Relaxed structures: Fm-3m PrH2(110) on P-3m1 HfS2(0001)

6 cells of PrH2(110) on 11 of HfS2(0001), with [1-1-1] along [5-4-10]; the film is strained by +1.4% and −5.0% in the plane and +0.5% along its normal. The learned potential PET-MAD placed the film on the substrate, for up to three pairs of terminations. DFT then relaxed up to 6 Å on each side of the interface, with the rest of the substrate held and the rest of the film rigid, and the same atoms of each slab alone.

The interface (72 H, 44 Hf, 36 Pr and 88 S atoms), relaxed in r2SCAN+rVV10:
240
Lattice="-1.8149 9.4306 0 -12.7044 -3.1435 0 0 0 48" pbc="T T F"
S -10.891 -2.104 7.4
S -12.706 1.04 7.4
S -9.076 1.04 7.4
S -5.446 1.04 7.4
S -1.817 1.04 7.4
S -10.891 4.183 7.4
S -7.261 4.183 7.4
S -3.631 4.183 7.4
S -9.076 7.327 7.4
S -5.446 7.327 7.4
S -1.817 7.327 7.4
Hf -10.895 -0.014 8.836
Hf -7.265 -0.014 8.836
Hf -3.635 -0.014 8.836
Hf -12.71 3.13 8.836
Hf -9.08 3.13 8.836
Hf -5.45 3.13 8.836
Hf -1.82 3.13 8.836
Hf -10.895 6.273 8.836
Hf -7.265 6.273 8.836
Hf -3.635 6.273 8.836
Hf -1.82 9.417 8.836
S -12.708 -1.055 10.27
S -9.078 -1.055 10.27
S -5.448 -1.055 10.27
S -10.893 2.088 10.27
S -7.263 2.088 10.27
S -3.633 2.088 10.27
S -12.708 5.232 10.27
S -9.078 5.232 10.27
S -5.448 5.232 10.27
S -1.818 5.232 10.27
S -3.633 8.375 10.27
S -10.89 -2.096 13.281
S -12.704 1.048 13.281
S -9.075 1.048 13.281
S -5.445 1.048 13.281
S -1.815 1.048 13.281
S -10.89 4.191 13.281
S -7.26 4.191 13.281
S -3.63 4.191 13.281
S -9.075 7.335 13.281
S -5.445 7.335 13.281
S -1.815 7.335 13.281
Hf -10.89 0 14.717
Hf -7.26 0 14.717
Hf -3.63 0 14.717
Hf 0 0 14.717
Hf -12.704 3.144 14.717
Hf -9.075 3.144 14.717
Hf -5.445 3.143 14.717
Hf -1.815 3.144 14.717
Hf -10.889 6.287 14.717
Hf -7.26 6.287 14.717
Hf -3.63 6.287 14.717
S -12.704 -1.048 16.153
S -9.075 -1.048 16.153
S -5.445 -1.048 16.153
S -10.889 2.096 16.153
S -7.26 2.096 16.153
S -3.63 2.096 16.153
S -12.704 5.239 16.153
S -9.075 5.239 16.153
S -5.445 5.239 16.153
S -1.815 5.239 16.153
S -3.63 8.383 16.153
S -10.89 -2.096 19.167
S -12.704 1.048 19.167
S -9.075 1.048 19.167
S -5.445 1.048 19.167
S -1.815 1.048 19.167
S -10.89 4.191 19.167
S -7.26 4.191 19.167
S -3.63 4.191 19.167
S -9.075 7.335 19.167
S -5.445 7.335 19.167
S -1.815 7.335 19.167
Hf -10.89 0 20.602
Hf -7.26 0 20.602
Hf -3.63 0 20.602
Hf 0 0 20.602
Hf -12.704 3.144 20.602
Hf -9.075 3.144 20.602
Hf -5.445 3.143 20.602
Hf -1.815 3.144 20.602
Hf -10.889 6.287 20.602
Hf -7.26 6.287 20.602
Hf -3.63 6.287 20.602
S -12.704 -1.048 22.038
S -9.075 -1.048 22.038
S -5.445 -1.048 22.038
S -10.889 2.096 22.038
S -7.26 2.096 22.038
S -3.63 2.096 22.038
S -12.704 5.239 22.038
S -9.075 5.239 22.038
S -5.445 5.239 22.038
S -1.815 5.239 22.038
S -3.63 8.383 22.038
S -9.032 7.331 24.948
S -10.896 -2.106 24.98
S -9.071 1.038 24.981
S -5.413 1.023 25.026
S -12.735 1.075 24.989
S -10.861 4.141 24.987
S -7.221 4.16 25.004
S -5.439 7.362 25.05
S -1.856 7.374 25.022
S -1.865 1.084 25.075
S -3.655 4.22 25.079
Hf -10.827 6.248 26.329
Hf -10.915 -0.013 26.36
Hf -7.249 -0.007 26.4
Hf -0.027 0.068 26.439
Hf -9.006 3.117 26.43
Hf -12.746 3.177 26.398
Hf -7.266 6.27 26.396
Hf -3.642 0.002 26.522
Hf -5.454 3.092 26.462
Hf -1.808 3.217 26.473
Hf -3.637 6.334 26.478
S -9.114 -1.097 27.83
S -10.886 2.09 27.851
S -9.058 5.226 27.925
S -12.634 5.3 27.853
S -5.495 -1.09 27.987
S -12.705 -0.998 27.969
S -7.25 2.024 27.979
S -3.604 2.123 28.015
S -5.479 5.228 27.98
S -1.81 5.315 27.996
S -3.575 8.397 28.026
Pr -1.848 1.028 30.198
Pr -7.281 6.312 30.243
Pr -8.036 -0.297 30.328
Pr -13.846 4.453 30.254
Pr -4.565 3.673 30.351
H -12.313 -2.617 30.593
H -10.36 -0.188 30.606
H -2.289 3.285 30.622
H -6.839 4.052 30.608
H -11.528 4.353 30.61
H -9.54 6.778 30.585
H -4.092 1.386 30.709
H -8.655 1.876 30.657
Pr -10.931 2.083 30.684
H -13.204 2.317 30.686
H -5.028 5.958 30.711
H -5.956 -0.938 30.86
H -3.197 8.269 30.862
H -8.988 -1.499 32.309
H -1.004 2.002 32.305
H -8.154 5.319 32.302
H -12.873 5.676 32.306
Pr -11.356 -1.367 32.364
H -2.666 0.01 32.372
H -7.306 0.607 32.418
H -5.39 2.665 32.352
H -3.754 4.67 32.375
Pr -10.509 5.54 32.361
H -1.832 6.732 32.408
H -6.47 7.328 32.376
Pr -4.983 0.287 32.507
H -11.803 0.962 32.478
Pr -7.723 2.951 32.461
H -10.055 3.215 32.471
Pr -1.425 4.381 32.477
Pr -4.158 7.044 32.517
H -12.214 -2.393 34.369
H -5.913 -0.798 34.418
Pr -8.232 -0.492 34.37
H -10.556 -0.279 34.378
Pr -1.837 1.034 34.402
H -4.148 1.345 34.444
H -8.599 1.85 34.409
Pr -10.924 2.088 34.42
H -13.248 2.338 34.414
H -2.265 3.355 34.439
Pr -4.579 3.667 34.424
H -6.894 3.971 34.434
H -11.295 4.455 34.376
Pr -13.617 4.675 34.373
H -5.005 5.987 34.449
Pr -7.316 6.298 34.397
H -9.645 6.572 34.364
H -3.231 8.133 34.424
Pr -11.38 -1.314 36.34
Pr -5.028 0.258 36.34
Pr -7.75 2.878 36.34
Pr -1.398 4.45 36.34
Pr -10.472 5.497 36.34
Pr -4.12 7.069 36.34
H -9.03 -1.551 36.362
H -2.678 0.021 36.362
H -7.381 0.498 36.359
H -11.753 1.069 36.362
H -1.029 2.07 36.359
H -5.4 2.64 36.362
H -10.104 3.117 36.359
H -3.752 4.689 36.359
H -8.123 5.26 36.362
H -12.826 5.737 36.359
H -1.771 6.832 36.362
H -6.474 7.309 36.359
H -12.221 -2.349 38.374
H -5.869 -0.777 38.374
Pr -8.206 -0.525 38.404
H -10.547 -0.267 38.373
Pr -1.854 1.047 38.404
H -4.194 1.304 38.373
H -8.591 1.842 38.374
Pr -10.928 2.095 38.404
H -13.269 2.352 38.373
H -2.239 3.414 38.374
Pr -4.576 3.667 38.404
H -6.917 3.924 38.373
H -11.314 4.462 38.374
Pr -13.651 4.714 38.404
H -4.962 6.034 38.374
Pr -7.298 6.286 38.404
H -9.639 6.544 38.373
H -3.287 8.115 38.373
Pr -11.379 -1.309 40.219
Pr -5.027 0.263 40.219
Pr -7.749 2.882 40.219
Pr -1.397 4.454 40.219
Pr -10.472 5.502 40.219
Pr -4.119 7.074 40.219
H -9.069 -1.625 40.457
H -2.716 -0.053 40.457
H -7.345 0.571 40.475
H -11.791 0.995 40.457
H -0.992 2.143 40.475
H -5.439 2.567 40.457
H -10.067 3.191 40.475
H -3.715 4.762 40.475
H -8.161 5.186 40.457
H -12.789 5.81 40.475
H -1.809 6.758 40.457
H -6.437 7.382 40.475

The strained slab of Fm-3m PrH2(110) alone (72 H and 36 Pr atoms), relaxed in r2SCAN+rVV10:
108
Lattice="-1.8149 9.4306 0 -12.7044 -3.1435 0 0 0 24" pbc="T T F"
H -12.246 -2.417 7.051
H -5.893 -0.845 7.051
H -10.515 -0.221 7.05
H -4.163 1.35 7.051
H -8.616 1.774 7.051
H -13.238 2.398 7.051
H -2.263 3.346 7.051
H -6.885 3.97 7.051
H -11.338 4.394 7.051
H -4.986 5.965 7.051
H -9.608 6.59 7.051
H -3.256 8.161 7.051
Pr -8.204 -0.533 7.282
Pr -1.852 1.038 7.282
Pr -10.927 2.086 7.282
Pr -4.574 3.658 7.282
Pr -13.649 4.706 7.282
Pr -7.297 6.278 7.282
Pr -11.38 -1.32 9.047
Pr -5.028 0.252 9.047
Pr -7.75 2.871 9.047
Pr -1.398 4.443 9.047
Pr -10.472 5.491 9.046
Pr -4.12 7.063 9.047
H -9.063 -1.593 9.066
H -2.71 -0.021 9.066
H -7.345 0.525 9.066
H -11.785 1.027 9.066
H -0.993 2.097 9.066
H -5.433 2.598 9.066
H -10.068 3.145 9.066
H -3.715 4.716 9.067
H -8.155 5.218 9.066
H -12.79 5.764 9.066
H -1.803 6.79 9.066
H -6.438 7.336 9.066
H -12.214 -2.363 11.055
H -5.862 -0.792 11.055
Pr -8.202 -0.536 11.055
H -10.542 -0.28 11.055
Pr -1.85 1.036 11.056
H -4.19 1.292 11.056
H -8.585 1.828 11.055
Pr -10.925 2.084 11.055
H -13.265 2.34 11.056
H -2.233 3.4 11.055
Pr -4.573 3.655 11.056
H -6.912 3.912 11.056
H -11.307 4.447 11.055
Pr -13.647 4.703 11.055
H -4.955 6.019 11.055
Pr -7.295 6.275 11.055
H -9.635 6.531 11.056
H -3.283 8.103 11.056
H -9.027 -1.561 13.026
Pr -11.376 -1.324 13.005
H -2.674 0.011 13.026
Pr -5.024 0.248 13.005
H -7.378 0.488 13.024
H -11.749 1.059 13.026
H -1.026 2.06 13.024
H -5.397 2.631 13.026
Pr -7.747 2.868 13.005
H -10.1 3.107 13.024
Pr -1.394 4.44 13.005
H -3.748 4.679 13.024
H -8.119 5.25 13.026
Pr -10.469 5.487 13.005
H -12.823 5.727 13.024
H -1.767 6.822 13.026
Pr -4.117 7.059 13.005
H -6.471 7.299 13.024
H -12.218 -2.359 15.038
H -5.865 -0.787 15.038
H -10.543 -0.277 15.037
H -4.191 1.294 15.037
H -8.588 1.832 15.038
H -13.265 2.342 15.037
H -2.236 3.404 15.038
H -6.913 3.914 15.037
H -11.31 4.452 15.038
H -4.958 6.024 15.038
H -9.636 6.534 15.037
H -3.283 8.105 15.037
Pr -8.202 -0.535 15.068
Pr -1.85 1.037 15.068
Pr -10.925 2.085 15.068
Pr -4.573 3.657 15.068
Pr -13.647 4.704 15.068
Pr -7.295 6.276 15.068
Pr -11.375 -1.319 16.883
Pr -5.023 0.253 16.883
Pr -7.746 2.873 16.883
Pr -1.393 4.444 16.883
Pr -10.468 5.492 16.883
Pr -4.116 7.064 16.883
H -9.065 -1.635 17.121
H -2.713 -0.063 17.121
H -7.341 0.561 17.14
H -11.787 0.985 17.121
H -0.989 2.133 17.14
H -5.435 2.557 17.121
H -10.063 3.181 17.14
H -3.711 4.753 17.14
H -8.158 5.176 17.121
H -12.786 5.8 17.14
H -1.805 6.748 17.121
H -6.434 7.372 17.14
